Relaxed point defects in BaAu2Bi2 (P21/m)

Each is one defect in a periodic cell, named by the atoms that it adds and removes. Nearby atoms may have rearranged, and its site needn't be the most stable one. Unless it was free, the lattice is the bulk crystal's, which may come from another functional.

One Bi vacancy (Au24Ba12Bi23), relaxed in r2SCAN:
59
Lattice="-10.2069 0 0.0188 0.3059 0 -11.6147 0.6119 -14.6421 -23.2294" pbc="T T T"
Ba -8.234 -13.422 -31.976
Ba -3.148 -13.422 -31.974
Bi -0.543 -13.422 -29.015
Bi -8.015 -11.098 -29.036
Bi -3.133 -11.089 -29.04
Au -8.261 -13.422 -27.373
Au -3.059 -13.422 -27.373
Ba -5.546 -11.025 -26.08
Ba -0.445 -10.972 -26.091
Bi -7.921 -8.555 -24.653
Bi -7.92 -13.422 -24.605
Bi -2.81 -13.422 -24.6
Bi -2.817 -8.553 -24.641
Au -5.359 -13.422 -23.194
Au -0.255 -13.422 -23.153
Au -8.76 -10.972 -23.246
Au -3.637 -10.98 -23.244
Au -5.364 -8.542 -23.196
Au -0.252 -8.546 -23.201
Bi -6.183 -10.996 -21.811
Bi -1.072 -10.977 -21.775
Ba -8.543 -8.55 -20.358
Ba -3.432 -8.537 -20.373
Au -0.718 -10.993 -18.968
Au -5.859 -10.887 -19.04
Au -5.856 -6.101 -19.025
Au -0.769 -6.101 -19.018
Bi -0.845 -8.551 -17.402
Bi -5.939 -8.524 -17.362
Bi -8.477 -6.101 -17.406
Bi -3.322 -6.101 -17.405
Bi -5.939 -3.678 -17.362
Bi -0.845 -3.651 -17.402
Au -8.517 -8.622 -15.853
Au -8.517 -3.58 -15.853
Au -3.42 -8.618 -15.833
Au -3.42 -3.584 -15.833
Ba -5.853 -6.101 -14.434
Ba -0.761 -6.101 -14.447
Bi -8.227 -3.646 -13.038
Bi -3.123 -3.648 -13.026
Au -9.046 -6.101 -11.648
Au -3.934 -6.101 -11.637
Au -5.67 -3.66 -11.581
Au -0.558 -3.656 -11.587
Au -9.066 -1.229 -11.632
Au -3.943 -1.222 -11.629
Bi -6.487 -6.101 -10.2
Bi -1.374 -6.101 -10.197
Bi -6.489 -1.206 -10.197
Bi -1.378 -1.224 -10.16
Ba -3.738 -3.665 -8.758
Ba -8.849 -3.652 -8.743
Au -6.165 -1.315 -7.425
Au -1.024 -1.209 -7.354
Bi -8.627 -1.103 -5.807
Bi -3.745 -1.113 -5.811
Ba -6.157 -1.176 -2.851
Ba -1.057 -1.23 -2.861
